Relaxed structures from a DFT study of C on O's site in a stack of amorphous SiO2 between TiN(001) electrodes with 1.7 more O per nm²

They can include metastable forms and reference structures, such as a clean host or a free molecule. Learned potentials proposed many of the starting structures, and made any amorphous part.

A periodic cell (CN65O91Si44Ti65), relaxed in r2SCAN:
266
Lattice="10.79 0 0 0 10.79 0 -0.142 -1.2255 29.3194" pbc="T T T"
N 3.21 2.745 0.036
N 0.751 4.404 0.049
N 4.88 5.215 0.023
N 2.372 6.94 0.015
Ti 4.412 7.371 0.029
N 3.987 9.382 0.032
N 8.219 10.232 0.048
N 1.52 0.266 0.094
Ti 3.602 0.621 0.089
N 5.713 1.084 0.103
Ti 7.801 1.435 0.127
N 9.906 1.919 0.083
Ti 9.566 4.011 0.093
Ti 2.795 4.815 0.148
N 9.01 6.091 0.136
N 6.556 7.759 0.096
N 10.658 8.575 0.11
Ti 1.167 2.335 0.187
Ti 8.619 8.178 0.197
Ti 10.269 10.668 0.201
N 3.636 0.679 2.141
N 7.777 1.53 2.133
Ti 3.279 2.751 2.148
N 5.311 3.176 2.109
N 9.432 4.004 2.146
N 2.807 4.84 2.118
Ti 4.911 5.24 2.118
N 6.954 5.658 2.106
N 0.311 6.495 2.132
N 4.45 7.316 2.118
N 1.969 8.985 2.135
Ti 4.019 9.394 2.138
N 6.11 9.815 2.133
Ti 1.571 0.219 2.192
Ti 5.703 1.102 2.155
Ti 9.851 1.96 2.186
N 1.157 2.344 2.163
Ti 0.699 4.456 2.181
Ti 9.02 6.046 2.182
Ti 2.386 6.963 2.153
Ti 6.499 7.716 2.169
N 8.609 8.158 2.17
Ti 10.735 8.544 2.197
Ti 8.171 10.251 2.196
N 10.266 10.647 2.178
Ti 7.349 3.596 2.264
Ti 3.636 0.7 4.219
Ti 7.776 1.507 4.235
Ti 2.804 4.833 4.205
N 4.87 5.255 4.249
Ti 6.934 5.68 4.236
Ti 10.259 -0.142 4.286
N 1.56 0.272 4.282
N 5.703 1.104 4.282
N 9.851 1.938 4.315
Ti 1.15 2.348 4.316
N 3.213 2.765 4.269
Ti 5.265 3.18 4.334
N 7.367 3.596 4.279
Ti 9.457 4.009 4.26
N 0.731 4.431 4.285
N 9.022 6.083 4.28
Ti 0.317 6.504 4.278
N 2.378 6.921 4.261
Ti 4.454 7.329 4.276
N 6.524 7.753 4.271
Ti 8.602 8.16 4.29
N 10.692 8.566 4.268
Ti 1.965 9.002 4.335
N 4.04 9.413 4.269
Ti 6.12 9.821 4.293
N 8.185 10.235 4.289
N 10.268 -0.148 6.371
Ti 1.594 0.289 6.388
N 3.634 0.718 6.438
Ti 5.686 1.109 6.396
Ti 9.835 1.955 6.437
N 1.127 2.361 6.415
Ti 3.189 2.778 6.383
N 5.288 3.195 6.406
Ti 7.397 3.6 6.399
Ti 0.694 4.446 6.401
N 2.798 4.847 6.387
Ti 4.894 5.278 6.372
N 6.942 5.67 6.419
Ti 8.999 6.037 6.367
N 0.305 6.496 6.41
Ti 2.401 6.903 6.365
N 4.453 7.347 6.399
Ti 6.514 7.732 6.37
N 8.602 8.156 6.384
Ti 10.694 8.54 6.354
N 1.981 8.991 6.41
Ti 4.058 9.453 6.395
N 6.113 9.828 6.419
Ti 8.149 10.287 6.381
N 7.765 1.533 6.462
N 9.435 4.004 6.45
Ti 10.276 -0.31 8.352
Ti 1.175 2.401 8.446
N 3.208 2.808 8.449
Ti 5.257 3.209 8.377
N 0.697 4.427 8.43
N 2.423 6.939 8.448
Ti 4.461 7.359 8.415
N 6.523 7.749 8.436
Ti 8.583 8.13 8.365
Ti 1.994 9.02 8.42
N 8.213 10.221 8.423
N 1.547 0.268 8.466
N 7.35 3.613 8.505
N 4.866 5.284 8.486
N 8.997 6.117 8.486
N 10.679 8.547 8.479
N 4.031 9.473 8.484
N 5.695 1.141 8.565
N 9.888 1.832 8.614
Ti 2.829 4.853 8.632
Ti 0.33 6.553 8.608
Ti 6.135 9.846 8.592
Ti 7.68 1.528 8.738
Ti 6.892 5.717 8.747
Ti 3.574 0.75 8.754
Ti 9.391 4.193 8.752
Si 9.88 1.451 10.364
O 0.541 6.481 10.439
O 2.67 4.763 10.46
O 6.429 9.684 10.454
O 10.372 -0.21 10.588
O 3.104 1.158 10.629
O 8.275 1.49 10.556
O 9.432 4.286 10.613
O 6.873 5.904 10.586
O 4.239 8.308 10.936
O 1.78 9.007 10.867
C 0.387 2.365 11.126
Si 1.618 5.647 11.306
Si 1.963 1.738 11.586
Si 5.591 9.017 11.599
Si 0.588 9.829 11.623
O 8.615 7.593 11.788
Si 2.889 8.176 11.805
Si 10.38 3.816 11.863
Si 7.266 6.65 11.941
O 2.499 6.692 12.151
O 0.807 4.77 12.359
O 6.179 7.751 12.414
O 1.442 0.174 12.497
O 10.714 8.869 12.696
O 5.155 10.146 12.693
O 2.463 2.222 13.09
Si 9.452 7.957 13.129
O 7.505 5.635 13.181
O 9.462 3.883 13.253
O 3.029 8.829 13.272
O 9.885 6.54 13.786
Si 2.043 0.906 13.933
Si 8.885 5.233 13.941
Si 4.195 9.744 13.922
O 8.638 8.858 14.218
O 3.358 0.205 14.536
O 0.81 0.949 14.938
O 5.054 8.961 15.018
O 8.608 5.14 15.547
Si 8.738 9.051 15.833
O 10.002 10.033 16.194
Si 0.396 0.346 16.402
O 9.148 7.622 16.447
O 7.256 9.531 16.389
Si 5.673 9.066 16.501
Si 9.224 6.041 16.749
O 1.85 -0.046 17.032
O -0.068 5.497 17.033
O 5.639 7.598 17.205
O 10.525 1.507 17.285
O 4.578 10.027 17.272
Si 3.072 -0.652 17.926
O 8.489 5.904 18.187
O 2.462 8.654 18.189
O 2.001 5.972 18.4
Si 0.623 5.118 18.454
O 0.633 3.508 18.647
Si 10.585 2.12 18.774
Si 5.606 7.25 18.79
O 6.135 5.734 19.025
Si 2.579 7.324 19.083
O 3.335 0.263 19.249
O 9.044 2.221 19.308
O 4.134 7.158 19.416
O 6.313 8.561 19.475
O 6.92 0.474 19.737
O 0.62 1.116 19.734
O 10.54 5.637 19.733
Si 8.994 6.1 19.72
O 6.67 3.109 19.977
Si 7.705 1.851 20.172
Si 6.534 4.716 20.233
O 8.947 7.623 20.225
O 1.841 7.603 20.504
Si 6.405 9.867 20.455
O 8.029 5.194 20.662
O 10.214 9.82 20.778
Si 3.517 0.18 20.87
O 2.551 5.09 20.973
O 4.908 -0.675 21.096
Si 0.539 0.177 21.052
O 5.385 4.971 21.337
Si 9.076 8.797 21.324
O 2.046 -0.377 21.369
O 7.606 9.48 21.495
O 3.708 1.56 21.721
O 8.168 1.608 21.718
Si 2.063 6.518 21.677
Si 3.905 5.107 21.934
O -0.028 1.082 22.265
O 3.487 6.593 22.529
O 0.779 6.478 22.602
O 9.581 8.254 22.76
Si 9.328 1.547 22.855
O 3.693 3.934 22.984
Si 3.688 2.338 23.153
O 9.166 5.732 23.153
O 9.526 3.064 23.385
Si 10.24 6.919 23.394
O 7.109 4.008 23.682
O 5.134 2.101 23.904
Si 8.689 4.368 23.867
O 2.291 2.054 23.95
O 8.964 0.504 24.065
Si 6.122 3.137 24.663
O -0.079 7.209 24.916
O 1.735 9.217 25.044
O 3.835 0.13 25.1
Si 1.402 2.166 25.302
O 9.046 4.671 25.406
Si 9.655 0.199 25.523
O 0.261 1.033 25.476
O 0.661 3.575 25.535
O 5.16 4.183 25.451
O 4.105 8.248 25.513
O 6.281 6.634 25.562
O 7.13 2.42 25.702
Si 3.178 9.535 25.678
Si 0.528 8.414 25.825
O 10.073 9.477 25.941
Si 10.2 4.16 26.4
Si 5.802 5.299 26.409
Si 5.272 7.606 26.408
O 2.459 1.956 26.527
Si 3.716 0.926 26.559
O 8.587 0.621 26.689
Si 7.948 2.105 27.055
O 3.217 -0.554 27.233
O 4.965 1.605 27.236
O 9.387 2.963 27.23
O 4.636 6.226 27.213
O 1.226 7.965 27.207
O 6.885 4.669 27.37
O -0.041 5.256 27.396
O 5.961 8.647 27.369
N 7.347 2.181 28.681
Ti 5.078 1.894 29.148
Ti 1.699 7.769 29.052
Ti 6.817 4.545 29.272
Ti 0.162 5.298 29.259
Ti 6.029 8.586 29.27

A periodic cell (N65O92Si44Ti65), relaxed in r2SCAN:
266
Lattice="10.79 0 0 0 10.79 0 -0.142 -1.2255 29.3194" pbc="T T T"
N 3.282 2.688 0.029
N 0.824 4.348 0.031
N 4.947 5.163 0.009
N 2.448 6.875 0.005
Ti 4.481 7.307 0.024
N 4.06 9.33 0.016
N 8.299 10.175 0.03
N 1.6 0.209 0.083
Ti 3.679 0.563 0.064
N 5.789 1.025 0.085
Ti 7.887 1.381 0.104
N 9.977 1.861 0.076
Ti 9.633 3.962 0.074
Ti 2.867 4.761 0.134
N 9.086 6.031 0.123
N 6.634 7.701 0.082
N 10.733 8.518 0.109
Ti 1.242 2.279 0.182
Ti 8.697 8.117 0.184
Ti 10.342 10.602 0.189
N 3.718 0.616 2.132
Ti 5.787 1.041 2.132
N 7.859 1.468 2.122
Ti 3.357 2.686 2.135
N 5.394 3.115 2.089
N 9.514 3.942 2.144
N 2.885 4.775 2.121
Ti 4.987 5.179 2.106
N 7.032 5.593 2.091
N 0.389 6.431 2.132
Ti 2.469 6.894 2.139
N 4.53 7.252 2.108
N 2.046 8.918 2.116
Ti 4.096 9.331 2.119
N 6.194 9.753 2.114
Ti 1.649 0.16 2.178
Ti 9.926 1.897 2.18
N 1.235 2.283 2.152
Ti 7.441 3.533 2.243
Ti 0.777 4.387 2.164
Ti 9.094 5.982 2.165
Ti 6.578 7.652 2.155
N 8.688 8.094 2.159
Ti 0.023 8.479 2.188
Ti 8.258 10.192 2.178
N 10.345 10.584 2.169
Ti 3.735 0.624 4.247
N 5.797 1.033 4.248
Ti 7.86 1.441 4.239
N 3.302 2.694 4.243
Ti 2.882 4.766 4.242
N 4.959 5.185 4.237
Ti 7.019 5.612 4.217
N 2.459 6.85 4.247
N 4.128 9.332 4.237
N 1.644 0.197 4.253
N 9.941 1.87 4.314
Ti 1.241 2.281 4.272
Ti 5.356 3.113 4.286
N 7.454 3.531 4.266
Ti 9.544 3.953 4.273
N 0.813 4.359 4.281
N 9.104 6.017 4.273
Ti 0.391 6.431 4.271
Ti 4.538 7.258 4.251
N 6.611 7.681 4.259
Ti 8.693 8.088 4.282
N -0.015 8.494 4.262
Ti 2.042 8.912 4.301
Ti 6.218 9.749 4.257
N 8.273 10.166 4.281
Ti 10.34 10.573 4.281
Ti 1.645 0.194 6.335
Ti 3.282 2.708 6.34
Ti 4.161 9.323 6.344
N 10.353 -0.214 6.382
N 3.74 0.623 6.359
Ti 5.834 1.035 6.356
Ti 9.942 1.885 6.413
N 1.228 2.272 6.399
N 5.384 3.122 6.379
Ti 7.49 3.542 6.392
Ti 0.767 4.346 6.41
N 2.884 4.77 6.374
Ti 5 5.218 6.361
N 7.032 5.6 6.408
Ti 9.076 5.974 6.382
N 0.386 6.419 6.409
Ti 2.475 6.832 6.355
N 4.54 7.257 6.376
Ti 6.607 7.661 6.358
N 8.69 8.089 6.382
Ti -0.02 8.484 6.355
N 2.064 8.908 6.385
N 6.216 9.75 6.389
Ti 8.263 10.208 6.382
N 7.876 1.468 6.46
N 9.525 3.934 6.461
Ti 3.768 0.605 8.344
Ti 10.38 -0.338 8.39
N 1.671 0.142 8.378
N 3.356 2.711 8.429
Ti 5.352 3.137 8.351
Ti 2.872 4.757 8.386
Ti 4.518 7.292 8.401
N 6.607 7.67 8.429
Ti 8.685 8.056 8.37
Ti 2.061 8.925 8.395
N 4.129 9.354 8.424
N 8.299 10.167 8.447
N 5.791 1.056 8.531
Ti 1.403 2.198 8.48
N 7.425 3.553 8.486
N 0.816 4.329 8.462
N 4.941 5.196 8.494
N 9.069 6.05 8.492
N 2.491 6.842 8.482
N -0.025 8.495 8.495
Ti 0.42 6.484 8.572
Ti 6.241 9.751 8.558
Ti 7.731 1.453 8.679
Ti 9.483 4.121 8.652
N 10.079 1.838 8.816
Ti 6.94 5.647 8.781
O 1.883 1.676 10.408
O 0.474 6.352 10.449
O 6.346 9.638 10.436
Si 9.805 1.468 10.473
O 8.224 1.481 10.607
O 9.272 4.244 10.638
O 6.75 5.873 10.638
O 10.408 -0.089 10.684
O 4.112 8.231 10.908
O 1.72 8.998 10.942
O 2.153 4.192 11.004
Si 1.665 2.716 11.547
Si 1.334 5.546 11.495
Si 5.425 9.033 11.547
O 10.635 2.449 11.694
Si 0.549 9.84 11.717
O 8.424 7.567 11.813
Si 2.789 8.086 11.829
Si 7.045 6.685 11.976
Si 9.852 3.958 12.068
O 2.416 6.556 12.121
O 5.996 7.819 12.439
O 0.361 4.806 12.562
O 10.585 8.727 12.583
O 4.924 10.21 12.555
O 1.194 0.079 12.734
O 2.172 2.418 13.05
Si 9.274 7.986 13.124
O 7.16 5.753 13.308
O 2.975 8.723 13.307
O 8.972 3.957 13.426
Si 1.865 1.022 13.841
O 9.588 6.576 13.876
Si 4.045 9.822 13.857
Si 8.5 5.369 14.118
O 8.538 8.987 14.178
O 3.229 0.334 14.382
O 0.773 1.236 14.996
O 4.989 9.156 14.97
O 8.295 5.322 15.722
Si 8.673 9.209 15.79
O 9.947 -0.598 16.093
Si 0.336 0.503 16.378
O 9.107 7.79 16.421
O 7.189 9.678 16.355
Si 5.607 9.197 16.461
Si 9.072 6.235 16.832
O 1.778 0.058 17.008
O 10.523 5.558 17.072
O 5.618 7.721 17.166
O 4.499 -0.674 17.259
O 10.419 1.584 17.324
Si 2.987 -0.567 17.903
O 2.367 8.738 18.142
O 8.378 6.24 18.285
O 1.865 6.063 18.367
Si 0.498 5.192 18.464
O 0.556 3.585 18.659
Si 5.559 7.315 18.744
Si 10.512 2.194 18.807
O 6.038 5.771 18.982
Si 2.499 7.403 19.03
O 3.257 0.325 19.24
O 4.062 7.226 19.312
O 8.98 2.304 19.358
O 6.276 8.59 19.501
O 0.555 1.174 19.743
O 6.873 0.527 19.78
O 10.434 5.688 19.76
Si 8.918 6.235 19.813
O 6.61 3.173 20.017
Si 7.647 1.914 20.22
Si 6.445 4.788 20.222
O 8.95 7.713 20.405
O 1.804 7.688 20.469
Si 6.348 9.909 20.477
O 7.918 5.3 20.68
O 10.138 -0.855 20.911
Si 3.464 0.241 20.855
O 2.463 5.16 20.969
O 4.837 -0.64 21.079
Si 0.497 0.275 21.09
O 5.289 5.052 21.315
O 1.999 -0.3 21.384
Si 9.01 8.911 21.47
O 7.514 9.548 21.565
O 3.69 1.628 21.686
Si 1.991 6.605 21.651
O 8.133 1.665 21.76
Si 3.816 5.169 21.932
O -0.023 1.234 22.28
O 0.683 6.614 22.541
O 3.402 6.657 22.526
Si 9.316 1.625 22.879
O 9.496 8.371 22.916
O 3.64 3.984 22.978
Si 3.685 2.384 23.129
O 9.119 5.812 23.183
O 9.493 3.139 23.41
Si 10.192 7 23.433
O 7.089 4.077 23.725
O 2.319 2.047 23.948
O 5.143 2.142 23.854
Si 8.668 4.441 23.903
O 9.003 0.539 24.067
Si 6.126 3.14 24.666
O -0.044 7.204 24.939
O 1.787 9.201 25.047
O 3.885 0.118 25.092
Si 1.44 2.158 25.306
O 9.079 4.719 25.433
Si 9.695 0.199 25.521
O 0.307 1.022 25.487
O 0.688 3.563 25.517
O 5.147 4.141 25.49
O 4.162 8.231 25.511
O 6.311 6.582 25.552
O 7.155 2.402 25.675
Si 3.234 9.519 25.669
Si 0.577 8.41 25.837
O 10.121 9.478 25.939
Si 10.237 4.156 26.394
Si 5.828 5.26 26.42
Si 5.324 7.573 26.403
O 2.51 1.947 26.522
Si 3.766 0.912 26.553
O 8.616 0.606 26.681
Si 7.976 2.094 27.037
O 3.271 -0.573 27.224
O 5.022 1.575 27.23
O 9.42 2.947 27.205
O 4.679 6.201 27.22
O 1.275 7.948 27.211
O 6.927 4.619 27.357
O 0.027 5.226 27.398
O 6.037 8.601 27.357
N 7.404 2.146 28.677
Ti 1.773 7.72 29.053
Ti 5.15 1.841 29.152
Ti 6.889 4.486 29.265
Ti 0.243 5.233 29.26
Ti 6.109 8.532 29.262
